Relaxed point defects in MgNb4O10 (P1)

Each is one defect in a periodic cell, named by the atoms that it adds and removes. Nearby atoms may have rearranged, and its site needn't be the most stable one. Unless it was free, the lattice is the bulk crystal's, which may come from another functional.

Nb in place of one Mg atom (Mg4Nb21O50, charge -1), loosely relaxed in r2SCAN:
75
Lattice="7.4833 1.5726 6.2622 2.5916 -7.1868 -6.2938 7.6394 4.0335 -6.2729" pbc="T T T"
O 9.296 -2.548 -10.464
O 10.905 -0.783 -9.02
Nb 10.025 -2.535 -8.242
O 9.042 -4.109 -8.09
O 13.587 -1.319 -8.072
O 8.474 -1.372 -8.004
O 9.071 1.538 -7.988
O 6.931 -5.218 -6.651
O 11.976 0.441 -6.67
O 5.831 -2.277 -6.594
O 6.913 0.436 -6.637
O 10.866 -2.258 -6.534
Mg 12.688 -1.547 -6.353
Mg 7.59 -1.552 -6.24
O 8.532 -3.073 -5.419
O 13.529 -3.066 -5.381
O 8.397 2.573 -5.351
O 14.05 -0.464 -5.266
O 9.023 -0.448 -5.261
O 4.142 -5.914 -5.143
Nb 7.672 -4.701 -4.958
Nb 12.655 0.901 -4.981
Nb 7.554 0.879 -4.911
Nb 2.767 -4.512 -4.712
Nb 4.982 -2.112 -4.591
Nb 10.129 -1.962 -4.592
Nb 15.124 -2.008 -4.548
Nb 10.123 3.579 -4.543
O 6.079 -3.896 -4.169
O 10.926 -3.817 -4.164
O 6.64 -0.982 -4.22
O 11.694 -0.94 -4.197
O 5.914 1.703 -4.135
O 11.028 1.715 -4.146
O 8.417 -4.752 -2.957
O 8.368 0.855 -2.954
O 9.027 -1.872 -2.922
O 3.965 -1.827 -2.867
O 14.05 -1.832 -2.87
O 13.424 0.848 -2.948
O 3.289 0.893 -2.911
O 8.999 3.772 -2.858
Nb 4.916 -3.687 -2.487
Nb 4.885 1.892 -2.358
Nb 9.957 1.938 -2.411
Nb 14.984 1.892 -2.378
Nb 9.916 -3.693 -2.266
Nb 12.476 4.647 -2.061
Nb 2.464 -1.001 -1.978
Nb 7.427 -0.943 -2.036
Nb 12.484 -0.933 -2.004
O 6.477 -2.486 -1.791
O 11.509 -2.511 -1.839
O 5.884 0.221 -1.757
O 10.963 0.27 -1.798
O 11.516 3.107 -1.747
O 9.34 2.051 -0.379
O 9.283 -3.393 -0.344
O 3.25 -0.704 -0.256
O 8.221 -0.642 -0.319
O 13.375 4.962 -0.292
Mg 10.019 0.114 -0.098
Mg 5.055 0.013 0.023
Nb 10.061 -5.245 0.082
O 10.937 -1.4 0.614
O 5.929 -1.51 0.931
O 6.453 1.115 1.026
O 11.389 1.166 1.056
Nb 10.032 2.488 1.354
Nb 7.535 -0.432 1.738
O 8.506 -2.238 2.221
O 4.139 0.552 2.156
O 9.08 0.657 2.17
O 6.479 -0.245 3.449
O 8.422 1.856 4.602

Nb in place of one Mg atom (Mg4Nb21O50, charge -3), loosely relaxed in r2SCAN:
75
Lattice="7.4833 1.5726 6.2622 2.5916 -7.1868 -6.2938 7.6394 4.0335 -6.2729" pbc="T T T"
O 9.245 -2.431 -10.303
O 10.911 -0.697 -9.156
Nb 10.05 -2.478 -8.216
O 9.178 1.477 -8.066
O 9.087 -4.076 -8.032
O 13.474 -1.32 -8.007
O 8.489 -1.35 -7.896
O 6.903 -5.131 -6.687
O 5.836 -2.199 -6.577
O 11.962 0.428 -6.639
O 7.05 0.611 -6.568
O 10.881 -2.274 -6.504
O 15.769 -2.231 -6.534
Mg 12.691 -1.556 -6.238
Mg 7.582 -1.358 -6.129
O 8.42 2.712 -5.555
O 8.478 -2.994 -5.361
O 13.55 -3.08 -5.309
O 14.092 -0.439 -5.263
O 4.032 -5.942 -5.194
O 9.078 -0.371 -5.159
Nb 2.595 -4.808 -5.033
Nb 7.617 -4.665 -4.974
Nb 12.699 0.919 -4.954
Nb 15.258 -1.957 -4.565
Nb 7.888 1.042 -4.604
Nb 9.988 3.537 -4.572
Nb 5.068 -2.013 -4.549
Nb 10.135 -2.03 -4.492
O 5.934 -3.898 -4.165
O 11.728 -0.966 -4.194
O 11.111 1.747 -4.179
O 10.985 -3.909 -4.129
O 6.672 -0.952 -4.145
O 6.07 1.787 -4.116
O 8.295 -4.691 -3.004
O 4 -1.857 -2.869
O 14.063 -1.861 -2.901
O 13.433 0.84 -2.941
O 3.367 0.871 -2.926
O 8.993 -1.834 -2.833
O 8.993 3.824 -2.818
O 8.329 0.78 -2.69
Nb 9.969 1.968 -2.47
Nb 4.879 -3.73 -2.398
Nb 4.957 1.938 -2.367
Nb 15.061 1.86 -2.393
Nb 9.901 -3.701 -2.343
Nb 12.425 4.687 -2.123
Nb 7.393 -0.993 -1.957
Nb 2.491 -0.874 -2.016
Nb 12.519 -0.932 -2.021
O 6.458 -2.565 -1.752
O 11.501 -2.486 -1.827
O 10.975 0.242 -1.817
O 11.546 3.085 -1.793
O 5.866 0.206 -1.7
Nb 14.925 4.145 -1.104
O 9.268 -3.46 -0.437
O 9.374 2.025 -0.378
O 3.223 -0.67 -0.3
O 8.29 -0.683 -0.295
Mg 10.111 0.022 -0.079
Mg 4.98 0.06 0.075
O 5.928 -1.478 0.864
O 10.932 -1.503 0.909
O 11.443 1.128 1.015
O 6.422 1.172 0.991
Nb 10.056 2.487 1.308
Nb 7.58 -0.434 1.656
O 4.028 0.602 2.033
O 8.407 -2.283 2.084
O 9.111 0.643 2.111
O 6.418 -0.237 3.262
O 8.298 1.838 4.57

Nb in place of one Mg atom (Mg4Nb21O50, charge -2, atomic moments summing to 0.9 μB), loosely relaxed in r2SCAN:
75
Lattice="7.4833 1.5726 6.2622 2.5916 -7.1868 -6.2938 7.6394 4.0335 -6.2729" pbc="T T T"
O 9.245 -2.427 -10.304
O 10.908 -0.685 -9.155
Nb 10.054 -2.48 -8.212
O 9.083 -4.072 -8.028
O 13.463 -1.327 -8.009
O 8.5 -1.33 -7.913
O 6.909 -5.129 -6.679
O 5.845 -2.19 -6.579
O 11.957 0.43 -6.648
O 7.085 0.628 -6.589
O 10.876 -2.27 -6.501
O 15.749 -2.222 -6.54
Mg 12.69 -1.558 -6.231
Mg 7.602 -1.358 -6.14
O 8.394 2.723 -5.536
O 8.485 -2.997 -5.356
O 13.555 -3.079 -5.307
O 14.086 -0.433 -5.256
O 4.034 -5.939 -5.188
O 9.078 -0.371 -5.154
Nb 2.598 -4.804 -5.031
Nb 7.622 -4.661 -4.971
Nb 12.688 0.924 -4.961
Nb 5.084 -2.007 -4.561
Nb 15.251 -1.942 -4.551
Nb 7.889 1.041 -4.589
Nb 9.978 3.538 -4.574
Nb 10.142 -2.025 -4.488
O 5.946 -3.896 -4.159
O 11.731 -0.964 -4.189
O 11.099 1.744 -4.18
O 10.994 -3.903 -4.13
O 6.674 -0.943 -4.147
O 6.066 1.795 -4.121
O 8.336 -4.713 -2.994
O 14.068 -1.854 -2.89
O 4.026 -1.831 -2.873
O 13.429 0.849 -2.941
O 3.367 0.869 -2.921
O 8.989 -1.857 -2.832
O 8.995 3.823 -2.814
O 8.324 0.769 -2.681
Nb 9.957 1.952 -2.47
Nb 4.874 -3.744 -2.394
Nb 4.967 1.941 -2.361
Nb 15.044 1.853 -2.414
Nb 9.913 -3.701 -2.34
Nb 12.389 4.657 -2.147
Nb 7.388 -1.003 -1.953
Nb 2.542 -0.872 -2.029
Nb 12.515 -0.938 -2.016
O 6.448 -2.571 -1.759
O 1.505 -2.485 -1.819
O 11.509 -2.501 -1.819
O 10.975 0.235 -1.822
O 11.549 3.059 -1.792
O 5.866 0.205 -1.699
Nb 14.854 4.148 -1.063
O 9.285 -3.471 -0.439
O 9.376 2.023 -0.38
O 3.219 -0.656 -0.301
O 8.291 -0.69 -0.295
Mg 10.115 0.015 -0.079
Mg 4.982 0.064 0.082
O 5.929 -1.475 0.87
O 10.944 -1.503 0.918
O 11.446 1.124 1.01
O 6.427 1.176 0.988
Nb 10.059 2.489 1.3
Nb 7.581 -0.42 1.646
O 4.024 0.596 2.037
O 8.404 -2.277 2.083
O 9.109 0.642 2.108
O 6.427 -0.229 3.265
O 8.264 1.745 4.543

Nb in place of one O atom (Mg5Nb21O49, charge +1), loosely relaxed in r2SCAN:
75
Lattice="7.4833 1.5726 6.2622 2.5916 -7.1868 -6.2938 7.6394 4.0335 -6.2729" pbc="T T T"
O 9.25 -2.555 -10.463
O 10.909 -0.751 -9.197
Nb 10.026 -2.551 -8.278
O 9.029 -4.109 -8.096
O 8.494 -1.346 -8.019
O 13.599 -1.311 -7.952
O 9.074 1.569 -8.023
O 12.383 0.623 -6.705
O 6.943 -5.194 -6.614
O 5.821 -2.24 -6.559
O 10.839 -2.231 -6.592
O 6.923 0.437 -6.647
Mg 7.615 -1.527 -6.25
Mg 12.612 -1.544 -6.224
O 8.508 -3.051 -5.364
O 13.557 -3.045 -5.381
O 8.492 2.579 -5.365
O 3.946 -6.01 -5.293
O 9.045 -0.396 -5.291
O 14.182 -0.405 -5.325
Nb 7.62 -4.679 -4.927
Nb 7.648 0.922 -4.929
Nb 2.673 -4.63 -4.789
Nb 12.618 0.982 -4.781
Nb 10.101 -1.967 -4.578
Nb 15.197 -2.103 -4.504
Nb 5.082 -1.957 -4.506
Nb 10.096 3.658 -4.544
O 11.754 -0.93 -4.304
O 5.965 -3.87 -4.177
O 11.002 -3.831 -4.163
O 6.741 -0.964 -4.199
O 10.935 1.741 -4.212
O 5.937 1.656 -4.119
O 13.453 0.871 -2.973
O 8.364 0.953 -2.998
O 14.048 -1.871 -2.87
O 3.908 -1.78 -2.852
O 9.016 -1.779 -2.903
O 3.285 0.904 -2.924
O 9.028 3.814 -2.838
O 8.235 -4.566 -2.68
Nb 4.929 -3.582 -2.473
Nb 10.081 -3.599 -2.376
Nb 9.892 1.893 -2.391
Nb 4.924 1.831 -2.324
Nb 15.119 1.961 -2.325
Nb 7.327 -1.168 -2.053
Nb 2.431 -0.858 -1.98
Nb 12.556 -0.896 -1.987
Nb 12.523 4.527 -2.019
O 10.979 0.257 -1.81
O 11.513 3.043 -1.779
O 11.504 -2.445 -1.74
O 5.85 0.1 -1.729
Nb 7.219 -3.829 -0.873
O 9.231 -3.602 -0.35
O 9.346 2.009 -0.398
O 8.178 -0.685 -0.311
O 3.21 -0.621 -0.257
O 13.289 4.954 -0.298
Mg 10.029 0.015 -0.098
Mg 10.042 -5.541 -0.005
Mg 5.047 0.025 0.056
O 10.912 -1.461 0.827
O 5.908 -1.474 0.986
O 11.436 1.163 1.025
O 6.421 1.185 1.134
Nb 10.072 2.484 1.3
Nb 7.584 -0.394 1.695
O 8.397 -2.295 2.092
O 9.108 0.679 2.106
O 4.061 0.64 2.175
O 6.432 -0.275 3.365
O 8.329 1.865 4.525

Nb in place of one O atom (Mg5Nb21O49, charge +3), loosely relaxed in r2SCAN:
75
Lattice="7.4833 1.5726 6.2622 2.5916 -7.1868 -6.2938 7.6394 4.0335 -6.2729" pbc="T T T"
O 9.221 -2.527 -10.442
O 10.859 -0.731 -9.18
Nb 10.048 -2.572 -8.279
O 9.032 -4.11 -8.102
O 8.455 -1.357 -7.975
O 13.637 -1.329 -7.965
O 9.071 1.543 -7.968
O 12.454 0.611 -6.704
O 6.947 -5.188 -6.624
O 5.8 -2.257 -6.559
O 10.826 -2.228 -6.586
O 6.917 0.408 -6.645
Mg 7.585 -1.555 -6.176
Mg 12.622 -1.553 -6.247
O 13.562 -3.054 -5.387
O 8.479 2.589 -5.351
O 3.908 -5.978 -5.261
O 8.517 -3.073 -5.34
O 9.027 -0.395 -5.272
O 14.196 -0.419 -5.327
Nb 7.558 -4.646 -4.931
Nb 2.599 -4.626 -4.765
Nb 7.694 0.942 -4.831
Nb 12.646 0.996 -4.762
Nb 10.121 -1.953 -4.573
Nb 10.092 3.689 -4.556
Nb 15.198 -2.108 -4.523
Nb 5.049 -1.977 -4.504
O 11.759 -0.923 -4.301
O 5.921 -3.905 -4.191
O 11.011 -3.822 -4.151
O 6.724 -0.976 -4.229
O 10.952 1.771 -4.235
O 5.94 1.648 -4.131
O 13.484 0.857 -2.972
O 8.385 0.967 -2.974
O 14.056 -1.887 -2.885
O 9.008 -1.788 -2.899
O 3.296 0.894 -2.927
O 3.887 -1.791 -2.839
O 9.043 3.835 -2.835
O 8.247 -4.585 -2.698
Nb 4.913 -3.595 -2.471
Nb 10.092 -3.594 -2.373
Nb 9.952 1.921 -2.386
Nb 4.919 1.83 -2.333
Nb 7.251 -1.202 -2.16
Nb 15.13 1.916 -2.163
Nb 12.605 4.529 -2.084
Nb 2.408 -0.869 -1.989
Nb 12.576 -0.914 -2.002
O 11.014 0.279 -1.848
O 11.553 3.079 -1.795
O 11.478 -2.431 -1.712
O 5.867 0.099 -1.727
Nb 7.202 -3.842 -0.877
O 9.368 2.003 -0.405
O 9.194 -3.592 -0.338
O 8.204 -0.681 -0.314
O 3.169 -0.603 -0.263
O 13.298 4.939 -0.336
Mg 10.094 0.008 -0.149
Mg 10.038 -5.529 -0.01
Mg 5 0.016 0.038
O 10.862 -1.474 0.862
O 5.91 -1.461 0.975
O 11.426 1.145 1.03
O 6.423 1.177 1.108
Nb 10.083 2.487 1.3
Nb 7.599 -0.295 1.472
O 9.09 0.677 2.119
O 8.331 -2.128 2.189
O 4.094 0.629 2.155
O 6.544 -0.404 3.367
O 8.313 1.86 4.517

Nb in place of one O atom (Mg5Nb21O49, charge +5), loosely relaxed in r2SCAN:
75
Lattice="7.4833 1.5726 6.2622 2.5916 -7.1868 -6.2938 7.6394 4.0335 -6.2729" pbc="T T T"
O 9.213 -2.547 -10.43
O 10.852 -0.751 -9.206
Nb 10.051 -2.607 -8.278
O 9.041 -4.139 -8.067
O 8.471 -1.36 -7.999
O 13.624 -1.284 -7.976
O 9.115 1.549 -7.999
O 12.525 0.637 -6.761
O 6.936 -5.168 -6.622
O 5.798 -2.24 -6.552
O 10.827 -2.218 -6.592
O 6.933 0.4 -6.65
Mg 7.615 -1.58 -6.211
Mg 12.635 -1.551 -6.249
O 13.544 -3.065 -5.378
O 14.218 -0.405 -5.364
O 8.499 2.575 -5.362
O 3.875 -5.996 -5.257
O 8.507 -3.081 -5.302
O 9.013 -0.412 -5.289
Nb 7.499 -4.633 -4.925
Nb 2.53 -4.66 -4.824
Nb 7.693 0.952 -4.849
Nb 12.672 1.011 -4.747
Nb 10.125 -1.932 -4.588
Nb 10.087 3.692 -4.554
Nb 15.188 -2.106 -4.534
Nb 5.086 -1.905 -4.538
O 11.768 -0.915 -4.311
O 5.84 -3.892 -4.176
O 6.72 -0.994 -4.164
O 10.972 1.784 -4.243
O 11.007 -3.812 -4.149
O 5.944 1.653 -4.144
O 13.492 0.851 -2.98
O 8.399 0.957 -2.992
O 14.055 -1.899 -2.888
O 3.9 -1.841 -2.873
O 9.041 -1.755 -2.898
O 3.321 0.852 -2.924
O 9.046 3.822 -2.836
O 8.228 -4.547 -2.689
Nb 4.759 -3.63 -2.464
Nb 10.089 -3.585 -2.375
Nb 9.957 1.903 -2.385
Nb 4.936 1.829 -2.331
Nb 15.159 1.913 -2.168
Nb 7.338 -1.165 -2.066
Nb 12.59 4.529 -2.094
Nb 12.576 -0.922 -2.01
Nb 2.392 -0.824 -1.983
O 11.024 0.271 -1.841
O 11.54 3.092 -1.792
O 11.465 -2.435 -1.691
O 5.891 0.083 -1.718
Nb 7.198 -3.809 -0.921
O 9.374 1.989 -0.4
O 9.172 -3.602 -0.34
O 8.24 -0.67 -0.277
O 3.171 -0.582 -0.28
O 13.269 4.94 -0.344
Mg 10.129 -0.028 -0.121
Mg 10.022 -5.573 -0.019
Mg 5.005 0.024 0.039
O 10.906 -1.515 0.962
O 5.919 -1.45 0.98
O 11.436 1.134 1.01
O 6.402 1.197 1.128
Nb 10.062 2.493 1.293
Nb 7.581 -0.251 1.508
O 9.095 0.685 2.133
O 8.321 -2.132 2.183
O 4.084 0.644 2.158
O 6.548 -0.401 3.386
O 8.28 1.832 4.504

Nb in place of one O atom (Mg5Nb21O49, charge +7), loosely relaxed in r2SCAN:
75
Lattice="7.4833 1.5726 6.2622 2.5916 -7.1868 -6.2938 7.6394 4.0335 -6.2729" pbc="T T T"
O 9.282 -2.553 -10.487
O 10.91 -0.818 -9.28
Nb 10.108 -2.59 -8.34
O 9.086 -4.102 -8.113
O 8.502 -1.364 -8.037
O 13.601 -1.272 -7.965
O 9.084 1.507 -8.012
O 12.39 0.622 -6.714
O 6.951 -5.165 -6.64
O 5.808 -2.242 -6.562
O 10.838 -2.239 -6.636
O 6.938 0.384 -6.639
Mg 7.652 -1.592 -6.227
Mg 12.627 -1.524 -6.224
O 3.94 -5.974 -5.354
O 13.544 -3.059 -5.371
O 14.228 -0.37 -5.373
O 8.505 2.59 -5.377
O 8.522 -3.088 -5.305
O 9.032 -0.411 -5.29
Nb 7.482 -4.618 -4.933
Nb 2.399 -4.593 -4.791
Nb 7.745 0.964 -4.817
Nb 12.527 1.059 -4.752
Nb 10.049 3.868 -4.729
Nb 15.203 -2.083 -4.556
Nb 10.127 -1.952 -4.602
Nb 5.124 -1.891 -4.543
O 11.762 -0.902 -4.301
O 5.836 -3.871 -4.165
O 11.019 -3.831 -4.159
O 6.738 -0.979 -4.156
O 5.97 1.683 -4.17
O 10.927 1.929 -4.118
O 13.442 0.857 -2.984
O 8.432 0.959 -2.963
O 14.088 -1.873 -2.9
O 3.915 -1.83 -2.891
O 9.051 -1.767 -2.906
O 3.347 0.864 -2.944
O 9.158 3.671 -2.917
O 8.237 -4.553 -2.677
Nb 4.774 -3.616 -2.435
Nb 10.095 -3.603 -2.382
Nb 4.975 1.836 -2.339
Nb 9.95 1.849 -2.177
Nb 15.039 1.853 -2.153
Nb 7.37 -1.163 -2.057
Nb 12.552 4.526 -2.098
Nb 12.605 -0.96 -2.023
Nb 2.345 -0.933 -2.007
O 10.983 0.264 -1.809
O 11.472 -2.43 -1.699
O 5.926 0.108 -1.748
O 11.517 3.086 -1.737
Nb 7.207 -3.828 -0.916
O 9.351 1.925 -0.365
O 13.24 4.959 -0.353
O 9.2 -3.589 -0.345
O 3.191 -0.605 -0.267
O 8.216 -0.681 -0.247
Mg 9.991 -5.568 -0.048
Mg 10.115 -0.09 -0.042
Mg 5.036 0.015 -0.01
O 10.914 -1.56 0.994
O 5.886 -1.463 1.001
O 11.419 1.111 1.004
O 6.384 1.204 1.125
Nb 10.127 2.512 1.404
Nb 7.535 -0.224 1.533
O 8.301 -2.127 2.181
O 4.056 0.673 2.173
O 9.091 0.659 2.162
O 6.526 -0.406 3.396
O 8.318 1.834 4.498

Nb in place of one O atom (Mg5Nb21O49, charge -1), loosely relaxed in r2SCAN:
75
Lattice="7.4833 1.5726 6.2622 2.5916 -7.1868 -6.2938 7.6394 4.0335 -6.2729" pbc="T T T"
O 9.233 -2.532 -10.466
O 10.938 -0.744 -9.17
Nb 10.028 -2.537 -8.272
O 9.049 -4.107 -8.08
O 9.043 1.555 -8.062
O 8.495 -1.337 -8.013
O 13.589 -1.28 -7.984
O 6.939 0.447 -6.656
O 6.925 -5.181 -6.636
O 10.823 -2.287 -6.575
O 15.907 -2.173 -6.616
O 11.814 0.453 -6.616
O 5.856 -2.227 -6.542
Mg 12.576 -1.536 -6.279
Mg 7.643 -1.511 -6.24
O 14.1 -0.371 -5.459
O 8.502 -3.059 -5.372
O 13.543 -3.025 -5.432
O 8.498 2.594 -5.376
O 3.978 -6.021 -5.273
O 9.06 -0.386 -5.249
Nb 12.531 0.955 -4.954
Nb 7.601 -4.67 -4.944
Nb 7.67 0.926 -4.938
Nb 2.717 -4.637 -4.71
Nb 10.126 -1.997 -4.56
Nb 15.166 -2.073 -4.547
Nb 5.117 -1.97 -4.467
Nb 10.104 3.632 -4.521
O 11.043 -3.853 -4.175
O 11.77 -0.96 -4.236
O 6.758 -0.929 -4.206
O 5.981 -3.876 -4.14
O 5.958 1.709 -4.15
O 10.945 1.731 -4.113
O 13.427 0.86 -3
O 8.357 0.953 -2.983
O 9.006 -1.86 -2.892
O 14.072 -1.834 -2.876
O 3.27 0.9 -2.925
O 3.95 -1.735 -2.819
O 9.025 3.811 -2.829
O 8.305 -4.609 -2.734
Nb 10.171 -3.553 -2.369
Nb 4.933 1.87 -2.365
Nb 9.879 1.891 -2.354
Nb 15.042 1.921 -2.377
Nb 5.079 -3.455 -2.302
Nb 7.297 -1.197 -2.069
Nb 2.417 -0.901 -1.978
Nb 12.579 -0.829 -1.988
Nb 12.507 4.551 -2.038
O 5.832 0.125 -1.771
O 10.957 0.249 -1.75
O 11.61 -2.435 -1.726
O 11.502 3.066 -1.741
Nb 7.366 -3.881 -0.98
O 9.344 -3.543 -0.354
O 9.349 1.98 -0.363
O 8.156 -0.728 -0.309
O 3.206 -0.64 -0.251
Mg 10.07 -5.5 -0.011
Mg 5.036 0.049 0.007
Mg 10.011 -0.01 -0.03
O 10.953 -1.464 0.897
O 5.844 -1.467 0.964
O 11.468 1.154 1.043
O 6.401 1.179 1.104
Nb 10.114 2.485 1.325
Nb 7.549 -0.422 1.678
O 8.394 -2.305 2.073
O 9.106 0.63 2.071
O 4.06 0.636 2.184
O 6.409 -0.283 3.359
O 8.348 1.849 4.516

Nb in place of one O atom (Mg5Nb21O49, charge -3), loosely relaxed in r2SCAN:
75
Lattice="7.4833 1.5726 6.2622 2.5916 -7.1868 -6.2938 7.6394 4.0335 -6.2729" pbc="T T T"
Mg 10.19 -3.038 -12.458
O 9.299 -2.531 -10.514
O 10.954 -0.893 -9.147
Nb 10.105 -2.51 -8.225
O 9.096 -4.06 -8.082
O 8.531 -1.407 -8.077
O 13.553 -1.309 -8.029
O 9.283 1.137 -7.72
O 6.926 -5.094 -6.588
O 5.911 -2.259 -6.629
O 6.894 0.408 -6.606
O 11.956 0.408 -6.607
O 10.889 -2.283 -6.513
Mg 7.679 -1.552 -6.353
Mg 12.671 -1.499 -6.284
O 8.538 -3.037 -5.372
O 13.545 -3.024 -5.393
O 8.478 2.514 -5.367
O 4.056 -6.018 -5.273
O 14.09 -0.415 -5.264
O 8.897 -0.519 -5.145
Nb 7.65 -4.628 -4.861
Nb 7.544 0.868 -4.902
Nb 12.713 0.924 -4.944
Nb 2.784 -4.567 -4.824
Nb 4.841 -2.158 -4.702
Nb 10.096 3.567 -4.628
Nb 10.145 -2.036 -4.466
Nb 15.198 -1.966 -4.528
O 11.707 -0.93 -4.217
O 11.019 1.728 -4.178
O 11.012 -3.93 -4.144
O 6.026 -3.794 -4.087
O 5.933 1.761 -4.114
O 6.394 -0.841 -3.932
O 3.452 0.752 -3.033
O 8.349 -4.707 -2.873
O 14.045 -1.832 -2.897
O 13.433 0.839 -2.939
O 8.399 0.86 -2.916
O 9.033 3.748 -2.923
O 9.011 -1.866 -2.802
Nb 4.783 -3.644 -2.45
Nb 4.766 -0.904 -2.382
Nb 10.011 1.965 -2.424
Nb 15.104 1.988 -2.401
Nb 10.007 -3.732 -2.285
Nb 4.95 1.978 -2.292
Nb 2.097 -1.274 -2.228
O 11.565 -2.504 -1.952
Nb 7.532 -0.879 -1.957
Nb 12.513 -0.878 -2.024
Nb 12.475 4.708 -1.955
O 10.942 0.259 -1.806
O 6.267 -2.324 -1.691
O 11.482 3.114 -1.743
O 6.124 0.501 -1.443
O 3.401 -0.71 -0.611
O 9.486 -3.581 -0.363
O 9.302 2.043 -0.41
O 13.298 4.935 -0.257
O 8.238 -0.72 -0.222
Mg 9.972 0.126 -0.1
Mg 4.996 0.157 0.208
O 10.904 -1.456 0.437
O 5.869 -1.443 0.915
O 11.406 1.164 0.885
O 6.427 1.21 1.193
Nb 10.082 2.525 1.283
Nb 7.492 -0.467 1.817
O 9.171 0.613 2.048
O 8.577 -2.255 2.144
O 4.037 0.599 2.06
O 6.352 -0.25 3.494
O 8.327 1.748 4.598

Nb in place of one O atom (Mg5Nb21O49, charge +4, atomic moments summing to 0.9 μB), loosely relaxed in r2SCAN:
75
Lattice="7.4833 1.5726 6.2622 2.5916 -7.1868 -6.2938 7.6394 4.0335 -6.2729" pbc="T T T"
O 9.219 -2.538 -10.436
O 10.86 -0.724 -9.2
Nb 10.05 -2.585 -8.28
O 9.037 -4.119 -8.085
O 8.463 -1.356 -7.987
O 13.633 -1.313 -7.962
O 9.09 1.546 -7.983
O 12.492 0.614 -6.724
O 6.943 -5.178 -6.622
O 5.8 -2.248 -6.551
O 10.826 -2.222 -6.59
O 6.925 0.408 -6.649
Mg 7.599 -1.562 -6.189
Mg 12.628 -1.551 -6.242
O 13.553 -3.061 -5.382
O 8.488 2.585 -5.356
O 3.893 -5.987 -5.261
O 8.51 -3.077 -5.324
O 9.025 -0.4 -5.281
O 14.208 -0.412 -5.34
Nb 7.533 -4.641 -4.928
Nb 2.562 -4.646 -4.791
Nb 7.697 0.947 -4.838
Nb 12.657 1.007 -4.749
Nb 10.125 -1.942 -4.581
Nb 10.089 3.692 -4.557
Nb 15.193 -2.106 -4.527
Nb 5.068 -1.934 -4.513
O 11.763 -0.919 -4.306
O 5.885 -3.89 -4.189
O 11.006 -3.82 -4.151
O 6.73 -0.973 -4.212
O 10.958 1.776 -4.239
O 5.943 1.653 -4.138
O 13.485 0.85 -2.974
O 8.391 0.961 -2.98
O 14.054 -1.893 -2.887
O 3.883 -1.822 -2.851
O 9.021 -1.775 -2.902
O 3.307 0.874 -2.926
O 9.045 3.831 -2.835
O 8.238 -4.569 -2.697
Nb 4.86 -3.61 -2.458
Nb 10.089 -3.591 -2.376
Nb 9.954 1.912 -2.383
Nb 4.927 1.832 -2.333
Nb 15.144 1.915 -2.165
Nb 7.282 -1.19 -2.128
Nb 12.599 4.524 -2.091
Nb 12.576 -0.919 -2
Nb 2.402 -0.849 -1.99
O 11.019 0.274 -1.841
O 11.55 3.08 -1.792
O 11.472 -2.434 -1.701
O 5.876 0.092 -1.729
Nb 7.201 -3.836 -0.892
O 9.371 1.993 -0.402
O 9.184 -3.597 -0.34
O 8.217 -0.68 -0.302
O 3.168 -0.594 -0.271
O 13.282 4.946 -0.342
Mg 10.11 -0.014 -0.133
Mg 10.031 -5.549 -0.017
Mg 5.001 0.02 0.032
O 10.884 -1.495 0.921
O 5.908 -1.454 0.977
O 11.434 1.144 1.027
O 6.411 1.184 1.115
Nb 10.073 2.491 1.296
Nb 7.591 -0.278 1.482
O 9.089 0.678 2.122
O 8.32 -2.133 2.183
O 4.088 0.638 2.161
O 6.545 -0.404 3.374
O 8.297 1.847 4.508

Nb in place of one O atom (Mg5Nb21O49, charge +8, atomic moments summing to 0.9 μB), loosely relaxed in r2SCAN:
75
Lattice="7.4833 1.5726 6.2622 2.5916 -7.1868 -6.2938 7.6394 4.0335 -6.2729" pbc="T T T"
O 9.282 -2.56 -10.471
O 10.928 -0.823 -9.278
Nb 10.093 -2.607 -8.354
O 9.087 -4.117 -8.117
O 8.503 -1.369 -8.046
O 13.616 -1.268 -7.972
O 9.083 1.507 -8.003
O 12.44 0.625 -6.729
O 6.954 -5.168 -6.635
O 5.786 -2.231 -6.559
O 10.837 -2.219 -6.64
O 15.81 -2.202 -6.646
O 6.942 0.378 -6.634
Mg 17.62 -1.548 -6.288
Mg 7.634 -1.6 -6.243
Mg 12.641 -1.531 -6.24
O 13.527 -3.065 -5.353
O 14.23 -0.371 -5.352
O 8.501 2.575 -5.367
O 3.94 -5.984 -5.345
O 8.529 -3.089 -5.329
O 9.039 -0.415 -5.33
Nb 7.493 -4.607 -4.932
Nb 2.407 -4.592 -4.779
Nb 7.702 0.983 -4.813
Nb 10.113 -1.878 -4.673
Nb 12.543 1.066 -4.749
Nb 10.062 3.87 -4.724
Nb 15.186 -2.07 -4.549
Nb 5.118 -1.876 -4.546
O 11.759 -0.898 -4.315
O 5.856 -3.848 -4.156
O 6.755 -0.993 -4.154
O 5.956 1.682 -4.172
O 10.98 -3.774 -4.125
O 10.934 1.928 -4.121
O 8.441 0.894 -2.979
O 13.441 0.86 -2.983
O 14.083 -1.874 -2.888
O 3.916 -1.818 -2.888
O 9.104 -1.817 -2.946
O 3.328 0.869 -2.939
O 9.148 3.653 -2.924
O 8.247 -4.55 -2.673
Nb 4.771 -3.613 -2.444
Nb 10.108 -3.641 -2.337
Nb 4.954 1.824 -2.33
Nb 9.946 1.845 -2.179
Nb 15.043 1.853 -2.155
Nb 7.403 -1.129 -2.079
Nb 12.552 4.516 -2.102
Nb 12.597 -0.962 -2.02
Nb 2.354 -0.944 -2.003
O 5.936 0.105 -1.757
O 10.98 0.267 -1.816
O 11.459 -2.427 -1.683
O 11.508 3.084 -1.734
Nb 7.2 -3.831 -0.914
O 9.339 1.926 -0.37
O 9.204 -3.609 -0.337
O 8.231 -0.684 -0.265
O 3.189 -0.61 -0.265
Mg 10.126 -0.094 -0.047
Mg 5.039 0.014 -0.014
O 10.922 -1.556 1.009
O 5.9 -1.46 0.991
O 11.403 1.127 1.016
O 6.391 1.202 1.122
Nb 10.097 2.511 1.406
Nb 7.534 -0.222 1.524
O 8.312 -2.126 2.187
O 4.062 0.675 2.177
O 9.073 0.678 2.181
O 6.531 -0.411 3.391
O 8.307 1.835 4.532
